Relaxed structures from a DFT study of the reaction N2* → 2 N* on Ru(0001) precovered with 5.9 NH per nm²

They can include metastable forms and reference structures, such as a clean host or a free molecule. Learned potentials proposed many of the starting structures, and made any amorphous part.

A slab (H6N6Ru64), relaxed in rev-vdW-DF2 with the first 32 atoms held:
76
Lattice="10.8425 0 0 -5.4212 9.3898 0 0 0 22.5" pbc="T T F"
Ru 0 1.565 6
Ru 2.711 1.565 6
Ru 5.421 1.565 6
Ru 8.132 1.565 6
Ru -1.355 3.912 6
Ru 1.355 3.912 6
Ru 4.066 3.912 6
Ru 6.777 3.912 6
Ru -2.711 6.26 6
Ru 0 6.26 6
Ru 2.711 6.26 6
Ru 5.421 6.26 6
Ru -4.066 8.607 6
Ru -1.355 8.607 6
Ru 1.355 8.607 6
Ru 4.066 8.607 6
Ru 1.355 0.783 8.138
Ru 4.066 0.783 8.138
Ru 6.777 0.783 8.138
Ru 9.487 0.783 8.138
Ru 0 3.13 8.138
Ru 2.711 3.13 8.138
Ru 5.421 3.13 8.138
Ru 8.132 3.13 8.138
Ru -1.355 5.477 8.138
Ru 1.355 5.477 8.138
Ru 4.066 5.477 8.138
Ru 6.777 5.477 8.138
Ru -2.711 7.825 8.138
Ru 0 7.825 8.138
Ru 2.711 7.825 8.138
Ru 5.421 7.825 8.138
Ru 0.005 1.569 10.245
Ru -1.332 3.922 10.236
Ru 4.058 3.917 10.239
Ru 1.366 8.586 10.243
Ru 2.703 1.566 10.256
Ru 5.433 1.561 10.289
Ru 8.133 1.566 10.279
Ru 1.343 3.893 10.295
Ru 6.772 3.915 10.274
Ru -2.692 6.248 10.272
Ru 5.399 6.243 10.28
Ru -0.015 6.264 10.275
Ru 2.727 6.267 10.263
Ru -4.062 8.609 10.273
Ru -1.349 8.6 10.256
Ru 4.045 8.596 10.28
Ru 3.982 0.735 12.313
Ru 6.77 5.56 12.325
Ru -2.706 7.806 12.327
Ru 5.437 7.793 12.32
Ru 9.517 0.736 12.369
Ru 1.415 0.764 12.395
Ru 2.714 3.098 12.363
Ru 8.066 3.121 12.447
Ru 1.332 5.464 12.368
Ru -1.35 5.551 12.396
Ru -0.09 7.809 12.399
Ru 6.792 0.858 12.453
Ru 0.038 3.124 12.476
Ru 5.474 3.09 12.459
Ru 4.099 5.479 12.485
Ru 2.727 7.865 12.481
N -1.373 3.992 13.63
N 1.256 8.643 13.634
N 0.034 1.459 13.654
N 4.061 3.832 13.656
N 2.673 6.247 13.653
N 6.784 2.358 13.796
H 0.044 1.428 14.679
H 4.049 3.825 14.682
H -1.387 3.998 14.655
H 2.635 6.231 14.679
H 1.233 8.626 14.659
H 6.77 2.355 14.822
